Relaxed structures from a DFT study of the aqueous equilibrium [FeF3(H2O)3]⁻ ⇌ [FeF3(OH)(H2O)2]²⁻ + H⁺

They can include metastable forms and fragments. Learned potentials proposed many of the starting structures.

A dissolved species (3 F, 1 Fe, 4 H and 2 O atoms, charge -1, quintet), relaxed in B3LYP-D4 in a continuum of water:
10
pbc="F F F"
Fe -0.136 -0.044 0.029
F 1.053 1.168 -0.899
F 0.898 -1.349 1.164
F -2.04 -0.384 0.199
O -0.05 -1.528 -1.706
O -0.269 1.385 1.807
H -0.289 -1.158 -2.571
H 0.592 1.54 2.226
H 0.837 -1.902 -1.834
H -0.597 2.271 1.585

A dissolved species (3 F, 1 Fe, 2 H and 1 O atoms, charge -1, quintet), relaxed in B3LYP-D4 in a continuum of water:
7
pbc="F F F"
Fe 0.6 0.407 -0.497
F -0.041 -0.642 -1.971
F 0.959 2.137 -1.283
F 1.747 0.345 1.042
O -1.037 -0.39 0.751
H -1.5 -1.141 0.345
H -0.728 -0.717 1.613

A dissolved species (3 F, 1 Fe, 4 H and 2 O atoms, charge -1, quintet), relaxed in B3LYP-D4 in a continuum of water:
10
pbc="F F F"
Fe -0.003 -0.29 -0.061
F 0.081 1.743 0.054
F 1.648 -1.008 -0.724
F -1.825 -0.847 0.237
O 0.528 -0.633 2.079
O -0.545 0.625 -2.22
H 0.805 -1.533 2.311
H -0.439 1.422 -1.652
H -1.492 0.581 -2.424
H 1.243 -0.06 2.4

A dissolved species (3 F, 1 Fe, 2 H and 1 O atoms, charge -1, quintet), relaxed in B3LYP-D4 in a continuum of water:
7
pbc="F F F"
Fe -0.666 0.127 -0.551
F -1.464 -1.036 -1.885
F 0.283 1.446 -1.587
F -1.829 0.017 0.968
O 1.146 -0.224 0.634
H 1.046 -0.895 1.329
H 1.484 0.564 1.092

A dissolved species (3 F, 1 Fe, 4 H and 2 O atoms, charge -1, quintet), relaxed in B3LYP-D4 in a continuum of water:
10
pbc="F F F"
Fe -0.317 0.06 0.09
F -2.07 0.109 -0.696
F 1.018 -0.623 -1.29
F 0.563 0.12 1.799
O -0.001 2.234 -0.299
O -0.338 -2.355 0.114
H -0.274 2.833 0.415
H 0.129 -2.721 0.882
H 0.367 -2.128 -0.534
H 0.923 2.469 -0.482

A dissolved species (3 F, 1 Fe, 4 H and 2 O atoms, charge -1, quintet), relaxed in B3LYP-D4 in a continuum of water:
10
pbc="F F F"
Fe 0.125 -0.231 -0.092
F 0.622 1.631 0.515
F 1.628 -1.233 -0.765
F -1.752 -0.542 0.293
O 0.719 -0.667 2.088
O -0.374 0.483 -2.185
H 0.8 0.271 2.337
H -0.763 1.373 -2.184
H -1.018 -0.067 -2.66
H 0.012 -1.018 2.652

A dissolved species (3 F, 1 Fe, 4 H and 2 O atoms, charge -1, quintet), relaxed in B3LYP-D4 in a continuum of water:
10
pbc="F F F"
Fe 0.252 0.11 0.049
F -0.112 1.939 0.532
F -1.48 -0.736 -0.616
F 1.732 -1.063 -0.297
O 0.045 -0.551 2.172
O 0.002 0.593 -2.3
H -0.171 -1.492 2.272
H -0.823 0.108 -2.069
H 0.833 -0.416 2.725
H -0.278 1.506 -2.468

A dissolved species (3 F, 1 Fe, 4 H and 2 O atoms, charge -1, quintet), relaxed in B3LYP-D4 in a continuum of water:
10
pbc="F F F"
Fe -0.107 0.138 -0.304
F -0.086 -1.388 1.051
F -1.012 -0.426 -1.902
F 0.498 1.746 0.561
O -2.185 0.143 0.946
O 1.895 -0.306 -1.177
H -2.224 0.842 1.617
H -1.648 -0.576 1.351
H 2.33 0.439 -1.624
H 2.54 -0.612 -0.519

A dissolved species (3 F, 1 Fe, 6 H and 3 O atoms, charge -1, quintet), relaxed in B3LYP-D4 in a continuum of water:
13
pbc="F F F"
Fe 0.646 0.208 -0.313
F 0.236 -0.144 -2.316
F 1.752 1.793 -0.439
F 1.806 -1.447 0.049
O 0.503 0.455 1.924
O -0.785 -1.626 0.159
O -1.318 1.33 -0.894
H -1.099 0.863 -1.735
H 1.363 0.403 2.372
H -1.21 -1.958 -0.647
H -2.114 0.893 -0.554
H 0.09 -2.074 0.191
H 0.13 1.306 2.203

A dissolved species with 12 outer waters (3 F, 1 Fe, 28 H and 14 O atoms, charge -1, quintet), relaxed in B3LYP-D4 in a continuum of water:
46
pbc="F F F"
Fe -0.404 0.573 -0.448
F -0.333 1.436 -2.192
F 1.341 -0.358 0.194
F -1.678 0.215 1.057
O -1.125 -1.299 -1.389
O 0.273 2.455 0.424
H -0.926 -1.372 -2.355
H 0.578 2.38 1.361
H -0.603 -2.031 -0.977
H -0.472 3.101 0.469
O -1.966 4.017 0.864
H -2.064 3.467 1.681
H -1.795 4.916 1.181
O 0.873 2.177 3.097
H 1.547 2.713 3.542
H 1.207 1.238 3.105
O -1.041 -1.391 3.078
H -1.629 -1.188 3.82
H -1.336 -0.811 2.334
O -0.459 -1.543 -4.052
H 0.322 -0.934 -4.041
H -0.092 -2.425 -4.214
O -3.986 -1.042 0.435
H -3.771 -1.587 -0.337
H -3.143 -0.581 0.643
O 2.658 1.921 -5.662
H 2.669 1.374 -6.462
H 2.237 1.349 -4.974
O 1.485 0.36 -3.735
H 2.132 0.006 -3.077
H 0.822 0.848 -3.179
O -1.945 2.178 2.915
H -1.941 1.445 2.26
H -0.998 2.258 3.153
O -0.534 -3.92 2.179
H 0.102 -4.321 2.79
H -0.759 -3.045 2.581
O 0.652 -2.958 -0.134
H 1.024 -2.081 0.106
H 0.272 -3.322 0.699
O 1.568 -0.413 2.85
H 1.559 -0.408 1.862
H 0.7 -0.81 3.081
O 3.143 -0.568 -1.733
H 2.501 -0.507 -0.982
H 3.336 -1.513 -1.82

A dissolved species with 12 outer waters (3 F, 1 Fe, 28 H and 14 O atoms, charge -1, quintet), relaxed in B3LYP-D4 in a continuum of water:
46
pbc="F F F"
Fe -0.176 -0.425 -0.508
F 0.494 0.406 -2.2
F 1.616 -1.046 0.285
F -2.04 -0.675 0.06
O -0.325 -2.415 -1.427
O -0.106 1.476 0.583
H -0.846 -2.419 -2.272
H 0.585 1.526 1.292
H 0.57 -2.763 -1.627
H 0.054 2.277 0.019
O -2.112 2.322 2.341
H -1.42 2.065 1.687
H -1.622 2.742 3.065
O -0.683 0.062 -4.516
H 0.002 -0.096 -5.183
H -0.192 0.214 -3.667
O 0.459 3.656 -0.94
H 0.767 4.394 -0.392
H 1.281 3.247 -1.318
O 3.44 0.926 0.398
H 3.069 1.397 1.169
H 2.833 0.154 0.313
O 2.422 -2.909 -1.42
H 2.264 -2.243 -0.708
H 2.69 -3.717 -0.957
O -3.812 -1.158 -1.851
H -3.192 -0.994 -1.098
H -4.457 -1.797 -1.514
O 2.487 2.131 -1.923
H 2.91 1.782 -1.103
H 1.787 1.461 -2.114
O -1.942 -2.226 -3.603
H -2.682 -1.87 -3.056
H -1.538 -1.431 -4.024
O -0.89 -1.778 3.914
H -1.599 -1.241 3.468
H -0.98 -1.58 4.859
O 1.599 -1.053 2.97
H 0.704 -1.316 3.294
H 1.572 -1.163 1.992
O -2.794 -0.372 2.586
H -2.56 -0.553 1.644
H -2.617 0.593 2.668
O 1.748 1.601 2.58
H 1.534 2.154 3.345
H 1.694 0.656 2.889

A dissolved species with 12 outer waters (3 F, 1 Fe, 26 H and 13 O atoms, charge -1, quintet), relaxed in B3LYP-D4 in a continuum of water:
43
pbc="F F F"
Fe 1.623 -1.059 -0.34
F 0.919 -2.029 -1.871
F 1.101 0.846 -0.727
F 3.324 -0.783 0.509
O 0.441 -2.003 1.11
H -0.504 -1.708 1.077
H 0.742 -1.9 2.056
O -1.5 1.307 -0.26
H -0.543 1.129 -0.423
H -1.888 1.4 -1.165
O -2.091 -1.136 0.702
H -1.98 -0.192 0.409
H -2.815 -1.148 1.345
O -1.1 3.734 0.958
H -1.444 3.693 1.863
H -1.358 2.872 0.545
O -3.063 -1.032 -3.622
H -4.003 -1.249 -3.525
H -2.597 -1.582 -2.934
O 1.327 -1.736 3.632
H 2.107 -1.126 3.512
H 0.7 -1.243 4.182
O 0.441 1.516 -3.293
H 0.737 1.273 -2.391
H -0.536 1.543 -3.22
O 1.608 3.032 0.773
H 0.687 3.362 0.885
H 1.5 2.217 0.231
O 2.614 2.467 3.231
H 2.223 2.674 2.34
H 1.873 2.538 3.851
O -1.745 -2.457 -1.737
H -1.969 -2.06 -0.867
H -0.777 -2.306 -1.826
O 3.452 -0.167 3.083
H 3.455 -0.365 2.115
H 3.167 0.776 3.147
O -2.36 1.461 -2.86
H -2.985 2.127 -3.185
H -2.7 0.58 -3.173
O 1.509 -4.654 -1.631
H 1.287 -3.7 -1.722
H 1.12 -4.912 -0.783

A dissolved species with 12 outer waters (3 F, 1 Fe, 26 H and 13 O atoms, charge -1, quintet), relaxed in B3LYP-D4 in a continuum of water:
43
pbc="F F F"
Fe 0.785 -0.224 0.947
F 1.143 -1.229 -0.705
F 0.122 1.638 0.407
F 0.908 -0.352 2.917
O -1.288 -0.959 0.994
H -1.433 -1.921 0.823
H -1.65 -0.781 1.893
O -2.591 -0.585 -2.261
H -2.957 -0.61 -3.158
H -1.93 -1.324 -2.233
O -0.7 -2.541 -2.043
H -0.006 -2.051 -1.534
H -0.274 -2.726 -2.912
O -1.65 -3.607 0.282
H -2.592 -3.828 0.23
H -1.378 -3.418 -0.647
O 0.871 1.702 -3.742
H 0.449 1.676 -4.614
H 0.116 1.728 -3.091
O 2.851 0.582 0.895
H 3.481 0.16 1.499
H 2.775 1.523 1.193
O -1.119 1.752 -1.91
H -0.681 1.694 -1.023
H -1.643 0.923 -2.006
O 1.988 3.087 1.583
H 1.762 2.885 2.517
H 1.221 2.706 1.087
O -1.694 -0.397 3.675
H -0.718 -0.456 3.577
H -1.843 0.563 3.834
O 0.821 -2.679 -4.368
H 1.346 -1.92 -4
H 0.372 -2.32 -5.147
O 2.179 -0.655 -3.119
H 1.866 -0.831 -2.202
H 1.733 0.189 -3.371
O 1.069 2.047 4.023
H 1.563 2.025 4.856
H 1.079 1.119 3.676
O -1.681 2.385 4.08
H -1.978 2.671 4.957
H -0.696 2.36 4.14

A dissolved species with 12 outer waters (3 F, 1 Fe, 30 H and 15 O atoms, charge -1, quintet), relaxed in B3LYP-D4 in a continuum of water:
49
pbc="F F F"
Fe -0.148 0.154 -0.32
F -0.689 -0.232 -2.222
F 0.784 2.045 -0.711
F 1.68 -0.926 -0.559
O 0.281 0.59 1.794
O -1.165 -1.796 0.193
O -1.977 1.227 0.145
H -2.414 1.789 -0.542
H 1.225 0.476 2.074
H -1.132 -2.369 -0.609
H -2.66 0.664 0.573
H -0.758 -2.314 0.932
H 0.13 1.562 1.885
O -0.928 -2.877 -2.343
H -0.886 -1.899 -2.472
H 0.021 -3.13 -2.278
O -0.049 -3.012 2.367
H 0.9 -2.759 2.196
H -0.061 -3.976 2.459
O 1.825 -3.14 -1.975
H 2.113 -3.831 -1.36
H 1.808 -2.307 -1.436
O 2.406 -2.171 1.664
H 2.14 -1.757 0.805
H 2.695 -1.399 2.188
O -1.408 -0.812 3.52
H -0.834 -0.219 2.986
H -1.042 -1.694 3.299
O 2.943 0.499 2.418
H 3.195 0.858 1.527
H 3.24 1.15 3.071
O 0.199 3.336 1.506
H -0.699 3.693 1.441
H 0.407 2.998 0.598
O -2.928 2.852 -1.817
H -3.308 3.675 -1.474
H -2.032 3.104 -2.17
O 3.268 1.173 -0.206
H 2.476 1.731 -0.38
H 2.892 0.285 -0.412
O -3.388 -0.773 1.492
H -2.784 -1.291 0.914
H -2.86 -0.724 2.321
O -0.404 3.317 -2.699
H 0.078 2.882 -1.951
H -0.354 2.649 -3.421
O -0.28 1.123 -4.419
H -1.063 1.012 -4.978
H -0.453 0.564 -3.616

A dissolved species with 12 outer waters (3 F, 1 Fe, 30 H and 15 O atoms, charge -1, quintet), relaxed in B3LYP-D4 in a continuum of water:
49
pbc="F F F"
Fe 0.462 -0.083 -0.998
F 0.453 -0.302 -3.098
F 1.062 1.878 -1.007
F 2.479 -0.714 -0.847
O 0.325 -0.019 1.195
O -0.214 -2.21 -0.898
O -1.659 0.453 -1.252
H -1.927 0.338 -2.176
H 1.252 -0.063 1.545
H -0.5 -2.464 -1.813
H -2.385 0.039 -0.699
H 0.595 -2.753 -0.71
H -0.076 0.818 1.554
O -3.599 -0.612 0.234
H -3.527 -0.188 1.119
H -3.277 -1.531 0.381
O -3.036 0.418 2.765
H -2.44 -0.358 2.939
H -3.655 0.46 3.509
O -0.817 -2.492 -3.536
H -0.362 -1.603 -3.517
H -1.745 -2.304 -3.741
O 2.969 -0.304 1.706
H 3.387 0.58 1.828
H 2.943 -0.446 0.726
O -0.956 2.169 2.152
H -1.776 1.688 2.402
H -1.15 2.598 1.286
O 4.109 2.232 1.92
H 3.886 2.519 0.996
H 3.581 2.807 2.494
O 3.49 2.786 -0.671
H 2.565 2.453 -0.81
H 3.464 3.722 -0.918
O -2.298 -3.019 0.667
H -2.549 -3.938 0.49
H -1.528 -2.821 0.077
O 2.244 -3.266 -0.479
H 2.471 -2.302 -0.598
H 2.45 -3.465 0.446
O -1.225 3.13 -0.442
H -1.692 2.335 -0.77
H -0.293 2.868 -0.625
O -1.254 -1.63 2.846
H -0.617 -1.13 2.283
H -1.664 -2.26 2.214
O 0.65 2.259 -3.717
H 0.543 1.278 -3.673
H 0.84 2.45 -2.778

A dissolved species with 12 outer waters (3 F, 1 Fe, 30 H and 15 O atoms, charge -1, quintet), relaxed in B3LYP-D4 in a continuum of water:
49
pbc="F F F"
Fe 0.673 0.025 0.088
F 1.722 1.009 -1.355
F 2.473 -0.878 0.844
F -0.428 -1.064 1.369
O 0.391 -1.688 -1.379
O 1.053 1.737 1.487
H 0.559 -1.334 -2.279
H 1.155 2.542 0.933
H 1.104 -2.346 -1.19
H 0.313 1.914 2.112
O -1.079 1.15 -0.608
H -1.525 0.826 -1.423
H -1.787 1.298 0.066
O 1.634 3.521 -0.579
H 1.679 2.627 -1.004
H 0.852 3.943 -0.966
O 2.508 -3.146 -0.451
H 2.247 -3.875 0.131
H 2.577 -2.35 0.138
O 0.004 -0.614 3.928
H -0.206 -0.87 2.996
H 0.987 -0.556 3.912
O -2.961 1.432 1.38
H -2.346 1.569 2.135
H -3.14 0.466 1.37
O 4.719 0.263 -0.004
H 5.417 -0.134 0.536
H 3.885 -0.158 0.317
O 0.672 0.024 -3.527
H 1.25 0.024 -4.304
H 1.152 0.515 -2.809
O 2.748 -0.509 3.442
H 2.67 -0.675 2.466
H 3.247 -1.265 3.787
O -2.318 -2.253 -1.59
H -1.343 -2.204 -1.465
H -2.677 -1.984 -0.716
O -2.063 0.116 -2.99
H -2.244 -0.766 -2.58
H -1.141 0.058 -3.329
O -2.982 -1.345 0.996
H -2.006 -1.299 1.191
H -3.347 -1.985 1.624
O -1.001 1.817 3.33
H -0.654 0.963 3.707
H -1.046 2.444 4.067
O -3.893 0.8 -4.931
H -4.264 1.648 -4.646
H -3.239 0.566 -4.229

A dissolved species with 12 outer waters (3 F, 1 Fe, 30 H and 15 O atoms, charge -1, quintet), relaxed in B3LYP-D4 in a continuum of water:
49
pbc="F F F"
Fe -0.189 0.08 0.24
F 0.784 1.397 -0.983
F 1.555 -0.679 1.116
F -1.521 -0.936 1.322
O -0.208 -1.524 -1.247
O -0.169 1.72 1.819
H -0.107 -1.306 -2.209
H 0.608 2.293 1.605
H 0.463 -2.202 -1.032
H -0.972 2.264 1.679
O -1.9 1.229 -0.833
H -1.263 1.877 -1.182
H -2.391 1.714 -0.123
O 3.746 0.78 0.984
H 2.943 0.204 1.061
H 4.028 0.675 0.048
O 2.096 0.908 -3.138
H 1.582 1.152 -2.317
H 2.182 1.729 -3.645
O -2.84 2.458 1.397
H -3.487 3.167 1.521
H -3.06 1.747 2.058
O 2.045 2.976 0.748
H 2.757 2.322 0.947
H 1.611 2.556 -0.03
O 1.589 -3.082 0.217
H 1.723 -2.175 0.615
H 2.463 -3.495 0.156
O -2.556 0.328 -3.391
H -2.862 1.095 -3.898
H -2.46 0.657 -2.468
O -0.047 -0.778 -3.848
H -0.893 -0.275 -3.8
H 0.674 -0.118 -3.748
O -0.874 -3.515 1.485
H -1.138 -2.563 1.457
H 0.025 -3.519 1.092
O -0.652 0.978 4.444
H -0.619 1.769 5.003
H -0.36 1.283 3.553
O -2.463 -4.768 -0.37
H -1.899 -4.328 0.315
H -2.909 -5.485 0.104
O -3.043 0.334 3.066
H -2.535 -0.21 2.412
H -2.353 0.579 3.719
O 4.463 0.491 -1.725
H 3.652 0.599 -2.277
H 4.78 -0.404 -1.92

A dissolved species (3 F, 1 Fe, 1 H and 1 O atoms, charge -2, quintet), relaxed in B3LYP-D4 in a continuum of water:
6
pbc="F F F"
Fe 0.126 -0.152 -0.347
F -1.194 0.004 -1.82
F 0.951 -1.634 0.675
F 1.714 0.278 -1.442
O -1.03 0.645 1.056
H -0.567 0.859 1.878

A dissolved species (3 F, 1 Fe, 1 H and 1 O atoms, charge -2, quintet), relaxed in B3LYP-D4 in a continuum of water:
6
pbc="F F F"
Fe -0.195 -0.284 0.191
F -1.818 -0.154 -0.943
F -0.425 -2.152 0.793
F 0.192 0.528 1.958
O 1.19 0.552 -0.963
H 1.056 1.509 -1.036

A dissolved species (3 F, 1 Fe, 1 H and 1 O atoms, charge -2, quintet), relaxed in B3LYP-D4 in a continuum of water:
6
pbc="F F F"
Fe 0.288 0.173 0.214
F 0.28 0.656 2.127
F -0.245 1.952 -0.474
F 1.974 -0.873 0.266
O -0.669 -1.017 -1.052
H -1.628 -0.891 -1.081

A dissolved species with 12 outer waters (3 F, 1 Fe, 25 H and 13 O atoms, charge -2, quintet), relaxed in B3LYP-D4 in a continuum of water:
42
pbc="F F F"
Fe 0.93 -0.701 0.032
F 0.297 -0.937 -1.845
F 0.854 -2.629 0.638
F 2.77 -0.009 -0.31
O -0.055 0.254 1.415
H 0.514 0.652 2.1
O 1.845 1.891 2.875
H 1.674 2.557 2.161
H 1.615 2.345 3.698
O -2.26 1.966 -1.872
H -2.418 0.994 -1.743
H -3.065 2.321 -2.276
O -2.459 -0.828 1.341
H -1.567 -0.402 1.504
H -3.108 -0.185 1.663
O -1.289 2.537 0.702
H -1.662 2.418 -0.197
H -0.877 1.656 0.929
O 1.246 3.619 0.804
H 1.684 3.223 0.011
H 0.303 3.338 0.716
O 0.286 1.503 -2.973
H 0.322 0.58 -2.625
H -0.597 1.817 -2.683
O 2.517 -2.923 2.641
H 1.873 -2.876 1.887
H 2.924 -3.799 2.571
O -2.343 -0.714 -1.414
H -1.386 -0.865 -1.606
H -2.42 -0.781 -0.429
O 2.394 2.395 -1.389
H 2.621 1.523 -0.986
H 1.633 2.178 -1.98
O 4.247 -0.866 1.775
H 3.744 -0.522 1.002
H 3.686 -1.598 2.114
O -3.835 -2.711 -2.584
H -4.426 -2.264 -3.207
H -3.307 -1.984 -2.174
O -1.34 -3.913 -0.091
H -0.503 -3.461 0.18
H -1.063 -4.795 -0.376

A dissolved species with 12 outer waters (3 F, 1 Fe, 25 H and 13 O atoms, charge -2, quintet), relaxed in B3LYP-D4 in a continuum of water:
42
pbc="F F F"
Fe 1.384 0.432 -0.408
F 0.249 -0.189 -1.943
F 2.705 -0.719 0.559
F 2.628 1.519 -1.508
O 0.036 0.819 0.958
H 0.387 1.233 1.771
O -3.354 -0.903 0.083
H -3.075 0.042 0.146
H -2.843 -1.254 -0.688
O -2.303 1.653 0.185
H -1.39 1.395 0.545
H -2.638 2.353 0.764
O 0.986 3.542 -2.307
H 1.634 2.854 -2.039
H 0.134 3.053 -2.349
O -0.983 -1.556 1.592
H -0.579 -0.665 1.371
H -1.896 -1.49 1.248
O -1.767 -1.875 -1.939
H -2.154 -1.821 -2.825
H -0.99 -1.258 -1.958
O 3.902 0.033 -3.273
H 3.446 0.649 -2.644
H 4.75 0.456 -3.47
O 2.478 -0.702 3.214
H 2.57 -0.757 2.231
H 1.738 -1.313 3.44
O 0.27 -2.289 3.861
H 0.449 -3.24 3.812
H -0.281 -2.088 3.06
O 4.122 -2.015 -1.328
H 4.101 -1.354 -2.053
H 3.623 -1.577 -0.601
O 1.305 1.762 3.371
H 0.715 1.766 4.139
H 1.75 0.875 3.395
O -1.331 1.928 -2.413
H -0.769 1.122 -2.337
H -1.77 1.968 -1.534
O -6.031 -0.992 -0.51
H -5.062 -0.947 -0.313
H -6.142 -0.453 -1.307

A dissolved species with 12 outer waters (3 F, 1 Fe, 29 H and 15 O atoms, charge -2, quintet), relaxed in B3LYP-D4 in a continuum of water:
48
pbc="F F F"
Fe -0.468 0.176 -0.272
F -1.87 1.446 0.463
F 0.045 -0.528 1.676
F -2.041 -1.312 -0.451
O 0.947 -0.95 -1.202
O 1.11 1.888 0.059
O -0.902 1.022 -2.364
H 0.797 -0.991 -2.157
H 1.147 1.952 1.043
H 1.966 1.475 -0.19
H -1.415 1.853 -2.245
H -1.518 0.371 -2.774
O -1.114 -3.775 -0.765
H -0.18 -3.725 -0.457
H -1.47 -2.867 -0.593
O -3.608 -1.387 1.656
H -3.02 -1.366 0.858
H -3.921 -2.301 1.707
O -1.218 3.397 2.141
H -1.536 2.674 1.545
H -0.44 2.984 2.566
O 0.889 1.666 2.819
H 0.512 0.805 2.492
H 1.744 1.417 3.235
O 0.015 4.474 -0.167
H -0.429 4.296 0.693
H 0.544 3.656 -0.284
O 3.181 0.104 -0.468
H 2.365 -0.351 -0.874
H 3.89 0.038 -1.123
O -2.254 3.273 -1.413
H -1.502 3.849 -1.155
H -2.268 2.616 -0.674
O 2.546 -1.31 1.896
H 2.943 -0.895 1.1
H 1.586 -1.06 1.825
O -2.556 -1.097 -3.027
H -2.489 -1.199 -2.044
H -2.019 -1.852 -3.355
O -0.932 -3.362 -3.476
H -1.346 -4.104 -3.942
H -0.982 -3.602 -2.514
O 1.57 -3.292 -0.206
H 1.351 -2.401 -0.627
H 1.912 -3.037 0.668
O 3.272 0.538 3.788
H 4.074 0.977 3.467
H 3.093 -0.18 3.127

A dissolved species with 12 outer waters (3 F, 1 Fe, 29 H and 15 O atoms, charge -2, quintet), relaxed in B3LYP-D4 in a continuum of water:
48
pbc="F F F"
Fe 0.725 0.61 -0.409
F 0.22 2.469 0.236
F 0.963 -0.022 1.592
F -1.361 0.153 -0.762
O 1.372 -1.081 -1.295
O 2.897 1.32 -0.45
O 0.091 1.473 -2.586
H 0.655 -1.57 -1.73
H 3.326 0.785 0.259
H 3.238 0.946 -1.293
H 0.152 2.455 -2.532
H -0.795 1.243 -2.244
O 3.266 -0.1 -2.831
H 4.007 -0.724 -2.83
H 2.523 -0.569 -2.337
O 3.55 -0.407 1.635
H 2.573 -0.272 1.757
H 3.582 -1.212 1.069
O 3.192 -2.557 -0.114
H 2.473 -2.029 -0.589
H 3.885 -2.691 -0.777
O -2.85 0.863 3.125
H -2.213 1.574 2.871
H -2.818 0.216 2.38
O 0.389 4.098 -1.799
H 0.3 3.604 -0.943
H -0.393 4.667 -1.851
O -1.468 -0.66 4.923
H -2.105 -1.183 5.432
H -2.02 -0.078 4.337
O 0.065 -0.375 -4.631
H -0.497 -0.057 -5.353
H 0.143 0.39 -4.015
O -1.012 2.835 2.511
H -0.549 2.704 1.64
H -1.419 3.712 2.45
O -0.409 -1.961 2.649
H -0.721 -1.596 3.506
H 0.152 -1.235 2.26
O -2.564 -1.089 1.161
H -2.114 -0.608 0.412
H -1.823 -1.509 1.664
O -4.268 -2.967 0.129
H -5.03 -2.983 0.727
H -3.659 -2.29 0.518
O -1.332 -1.816 -2.591
H -1.41 -1.096 -1.921
H -0.912 -1.38 -3.362
